Relaxed surfaces of In5Cd2Pt4Cs (P4/nmm)

Miller indices refer to the conventional cell with roughly a = 4.5 Å, c = 27.5 Å. A slab's termination, or an adsorbate's site, needn't be the most stable one. Unless it was free, the lattice is the bulk crystal's, which may come from another functional.

A (001) slab (4 Cd, 2 Cs, 10 In and 8 Pt atoms), relaxed in r2SCAN+rVV10:
24
Lattice="4.5077 0 0 0 4.5077 0 0 0 41.6259" pbc="T T F"
Cs 2.254 0 8.11
Pt 0 2.254 9.692
Cd 0 0 11.255
Cd 2.254 2.254 11.255
Pt 2.254 0 12.89
In 0 0 14.419
In 2.254 2.254 14.419
Pt 0 2.254 16.027
In 0 0 17.619
In 2.254 2.254 17.619
Pt 2.254 0 19.212
In 0 0 20.813
In 2.254 2.254 20.813
Pt 0 2.254 22.414
In 0 0 24.007
In 2.254 2.254 24.007
Pt 2.254 0 25.599
In 0 0 27.207
In 2.254 2.254 27.207
Pt 0 2.254 28.736
Cd 0 0 30.371
Cd 2.254 2.254 30.371
Pt 2.254 0 31.933
Cs 0 2.254 33.516

A (001) slab with Cs2 beyond the crystal's formula (8 Cd, 6 Cs, 20 In and 16 Pt atoms), relaxed in r2SCAN+rVV10:
50
Lattice="4.5077 0 0 0 9.0154 0 0 0 46.5147" pbc="T T F"
Cs 2.254 9.014 8.026
Cs 0 2.433 10.661
Cs 0 6.575 10.659
Pt 2.254 9.012 11.996
Pt 2.254 4.504 12.237
Cd 0 9.012 13.629
Cd 2.254 2.182 13.706
Cd 2.254 6.826 13.705
Cd 0 4.506 13.783
Pt 0 2.223 15.333
Pt 0 6.788 15.332
In 2.254 2.252 16.869
In 0 4.505 16.864
In 2.254 6.76 16.868
In 0 9.013 16.879
Pt 2.254 4.506 18.469
Pt 2.254 9.014 18.478
In 0 -0.001 20.069
In 2.254 2.255 20.065
In 0 4.507 20.06
In 2.254 6.758 20.065
Pt 0 2.255 21.659
Pt 0 6.759 21.658
In 0 0 23.257
In 2.254 2.254 23.258
In 0 4.507 23.258
In 2.254 6.762 23.256
Pt 2.254 4.51 24.856
Pt 2.254 9.014 24.856
In 0 -0.001 26.45
In 2.254 2.254 26.446
In 0 4.511 26.45
In 2.254 6.762 26.455
Pt 0 2.255 28.036
Pt 0 6.763 28.045
In 0 0.002 29.646
In 2.254 2.256 29.636
In 0 4.509 29.647
In 2.254 6.764 29.65
Pt 2.254 0.031 31.182
Pt 2.254 4.481 31.183
Cd 2.254 6.764 32.731
Cd 0 0.071 32.809
Cd 0 4.443 32.81
Cd 2.254 2.257 32.886
Pt 0 6.765 34.277
Pt 0 2.257 34.519
Cs 2.254 4.694 35.855
Cs 2.254 8.836 35.853
Cs 0 2.255 38.489

A (001) slab with Cs2 beyond the crystal's formula (4 Cd, 4 Cs, 10 In and 8 Pt atoms), relaxed in r2SCAN+rVV10:
26
Lattice="4.5077 0 0 0 4.5077 0 0 0 46.5147" pbc="T T F"
Cs 0 2.254 7.303
Cs 2.254 0 10.676
Pt 0 2.254 12.112
Cd 0 0 13.709
Cd 2.254 2.254 13.709
Pt 2.254 0 15.338
In 0 0 16.87
In 2.254 2.254 16.87
Pt 0 2.254 18.474
In 0 0 20.065
In 2.254 2.254 20.065
Pt 2.254 0 21.658
In 0 0 23.257
In 2.254 2.254 23.257
Pt 0 2.254 24.857
In 0 0 26.45
In 2.254 2.254 26.45
Pt 2.254 0 28.041
In 0 0 29.645
In 2.254 2.254 29.645
Pt 0 2.254 31.176
Cd 0 0 32.806
Cd 2.254 2.254 32.806
Pt 2.254 0 34.403
Cs 0 2.254 35.839
Cs 2.254 0 39.212

A (001) slab with Cd4In10Pt4 beyond the crystal's formula (16 Cd, 6 Cs, 40 In and 28 Pt atoms), relaxed in r2SCAN+rVV10:
90
Lattice="6.3748 0 0 0 6.3748 0 0 0 69.3162" pbc="T T F"
Cs 4.781 1.594 8.23
Cd 0.026 3.213 11.28
Cd 3.162 3.213 11.28
Cd 0.026 6.349 11.28
Cd 3.162 6.349 11.28
Pt 4.781 1.594 12.81
Pt 1.594 4.781 12.902
In 3.199 0.012 14.442
In 6.363 0.012 14.442
In 3.199 3.176 14.442
In 6.363 3.176 14.442
Pt 1.594 1.594 16.027
Pt 4.781 4.781 16.027
In 3.189 0.001 17.627
In 6.373 0.001 17.627
In 3.189 3.186 17.627
In 6.373 3.186 17.627
Pt 4.781 1.594 19.233
Pt 1.594 4.781 19.224
In 0.001 3.188 20.823
In 3.187 3.188 20.823
In 0.001 6.374 20.823
In 3.187 6.374 20.823
Pt 1.594 1.594 22.42
Pt 4.781 4.781 22.42
In 0 0 24.013
In 3.187 0 24.013
In 0 3.188 24.013
In 3.187 3.188 24.013
Pt 4.781 1.594 25.602
Pt 1.594 4.781 25.603
In 0 0 27.204
In 3.187 0 27.204
In 0 3.188 27.204
In 3.187 3.188 27.204
Pt 1.594 1.594 28.734
Pt 4.781 4.781 28.734
Cd 0 0 30.36
Cd 3.187 0 30.36
Cd 0 3.188 30.36
Cd 3.187 3.188 30.36
Pt 4.781 1.594 31.94
Pt 1.594 4.781 31.941
Cs 1.594 1.594 33.433
Cs 4.781 4.781 33.433
Cs 4.781 1.594 35.883
Cs 1.594 4.781 35.883
Pt 1.594 1.594 37.375
Pt 4.781 4.781 37.376
Cd 0 0 38.956
Cd 3.187 0 38.956
Cd 0 3.187 38.956
Cd 3.187 3.187 38.956
Pt 4.781 1.594 40.582
Pt 1.594 4.781 40.582
In 0 0 42.112
In 3.187 0 42.112
In 0 3.187 42.112
In 3.187 3.187 42.112
Pt 1.594 1.594 43.713
Pt 4.781 4.781 43.714
In 0 0 45.303
In 3.187 0 45.303
In 0 3.187 45.303
In 3.187 3.187 45.303
Pt 4.781 1.594 46.897
Pt 1.594 4.781 46.897
In 0.001 0.001 48.494
In 3.187 0.001 48.494
In 0.001 3.187 48.494
In 3.187 3.187 48.494
Pt 1.594 1.594 50.092
Pt 4.781 4.781 50.083
In 3.189 3.189 51.689
In 6.373 3.189 51.689
In 3.189 6.373 51.689
In 6.373 6.373 51.689
Pt 4.781 1.594 53.289
Pt 1.594 4.781 53.289
In 3.199 3.199 54.874
In 6.363 3.199 54.874
In 3.199 6.363 54.874
In 6.363 6.363 54.874
Pt 1.594 1.594 56.415
Pt 4.781 4.781 56.506
Cd 0.026 0.026 58.037
Cd 3.162 0.026 58.037
Cd 0.026 3.161 58.037
Cd 3.162 3.161 58.037
Cs 4.781 4.781 61.086

A (001) slab with Cd2Cs2 beyond the crystal's formula (10 Cd, 6 Cs, 20 In and 16 Pt atoms), relaxed in r2SCAN+rVV10:
52
Lattice="6.3748 0 0 0 6.3748 0 0 0 46.5147" pbc="T T F"
Cs 1.594 1.594 8.132
Cd 4.781 4.781 9.22
Cs 4.781 1.594 10.788
Cs 1.594 4.781 10.791
Pt 4.781 4.781 11.994
Pt 1.594 1.594 12.148
Cd 3.209 3.208 13.722
Cd 6.353 3.208 13.722
Cd 3.209 6.354 13.722
Cd 6.353 6.354 13.722
Pt 4.781 1.594 15.338
Pt 1.594 4.781 15.335
In 0.001 0 16.876
In 3.186 0 16.876
In 0.001 3.187 16.876
In 3.186 3.187 16.876
Pt 1.594 1.594 18.482
Pt 4.781 4.781 18.472
In 0 3.188 20.069
In 3.187 3.188 20.069
In 0 6.374 20.069
In 3.187 6.374 20.069
Pt 4.781 1.594 21.663
Pt 1.594 4.781 21.665
In 3.189 0 23.257
In 6.374 0 23.257
In 3.189 3.187 23.257
In 6.374 3.187 23.257
Pt 1.594 1.594 24.849
Pt 4.781 4.781 24.852
In 0 0.001 26.446
In 3.187 0.001 26.446
In 0 3.187 26.446
In 3.187 3.187 26.446
Pt 4.781 1.594 28.042
Pt 1.594 4.781 28.033
In 0.001 0 29.638
In 3.186 0 29.638
In 0.001 3.188 29.638
In 3.186 3.188 29.638
Pt 1.594 1.594 31.179
Pt 4.781 4.781 31.177
Cd 3.209 0.021 32.793
Cd 6.353 0.021 32.793
Cd 3.209 3.167 32.793
Cd 6.353 3.167 32.793
Pt 1.594 4.781 34.367
Pt 4.781 1.594 34.521
Cs 1.594 1.594 35.724
Cs 4.781 4.781 35.727
Cd 4.781 1.594 37.295
Cs 1.594 4.781 38.383

A (001) slab with Cd2In10Pt4 beyond the crystal's formula (14 Cd, 6 Cs, 40 In and 28 Pt atoms), relaxed in r2SCAN+rVV10:
88
Lattice="6.3748 0 0 0 6.3748 0 0 0 69.3162" pbc="T T F"
Cs 0.581 2.604 9.891
Cd 3.05 0.135 11.277
Cd 3.739 3.649 11.491
Cd 5.912 5.821 11.491
Pt 4.734 1.568 12.877
Pt 1.617 4.826 12.877
In 6.358 3.202 14.317
In 6.369 0.028 14.47
In 3.157 3.191 14.47
In 3.187 6.373 14.481
Pt 1.581 1.603 16.024
Pt 4.783 4.776 16.036
In 3.182 0.002 17.634
In 6.371 0.002 17.63
In 3.183 3.188 17.63
In 6.371 3.188 17.598
Pt 4.778 1.596 19.218
Pt 1.588 4.781 19.218
In 3.18 0.005 20.82
In 6.372 0.003 20.816
In 3.181 3.187 20.816
In 6.372 3.187 20.809
Pt 1.588 1.596 22.421
Pt 4.776 4.783 22.412
In 3.182 0.002 24.014
In 6.369 0 24.011
In 3.184 3.189 24.011
In 6.369 3.19 24.01
Pt 4.776 1.595 25.601
Pt 1.589 4.782 25.601
In 6.369 0 27.2
In 3.183 3.189 27.2
In 6.371 3.187 27.199
In 3.184 6.374 27.2
Pt 1.591 1.592 28.728
Pt 4.778 4.78 28.728
Cd 3.185 3.185 30.352
Cd 6.371 3.186 30.352
Cd 3.184 6.372 30.353
Cd 6.372 6.372 30.352
Pt 4.778 1.591 31.936
Pt 1.591 4.778 31.936
Cs 1.591 1.592 33.429
Cs 4.78 4.779 33.431
Cs 4.783 1.596 35.885
Cs 1.596 4.783 35.888
Pt 1.596 1.597 37.38
Pt 4.784 4.784 37.38
Cd 0.003 0.003 38.963
Cd 3.191 0.003 38.964
Cd 0.002 3.19 38.964
Cd 3.191 3.189 38.964
Pt 4.785 1.595 40.588
Pt 1.597 4.783 40.588
In 0.003 0.001 42.116
In 3.193 0 42.116
In 0.005 3.186 42.116
In 3.191 3.188 42.117
Pt 1.599 1.593 43.715
Pt 4.786 4.78 43.715
In 3.193 0 45.305
In 0.004 3.185 45.305
In 3.194 3.185 45.306
In 0.005 6.373 45.302
Pt 4.787 1.592 46.905
Pt 1.6 4.778 46.895
In 0.006 3.187 48.5
In 3.191 3.187 48.507
In 0.008 6.37 48.496
In 3.191 6.372 48.5
Pt 1.599 1.594 50.099
Pt 4.784 4.779 50.099
In 0.004 3.186 51.686
In 3.191 3.186 51.718
In 0.005 6.372 51.683
In 3.191 6.373 51.686
Pt 4.779 1.599 53.28
Pt 1.606 4.772 53.293
In 0.001 0.002 54.835
In 0.031 3.184 54.846
In 3.193 6.347 54.846
In 3.205 3.173 54.999
Pt 1.57 1.549 56.439
Pt 4.828 4.807 56.439
Cd 3.651 0.554 57.826
Cd 5.823 2.726 57.825
Cd 0.137 6.24 58.039
Cs 2.606 3.771 59.425
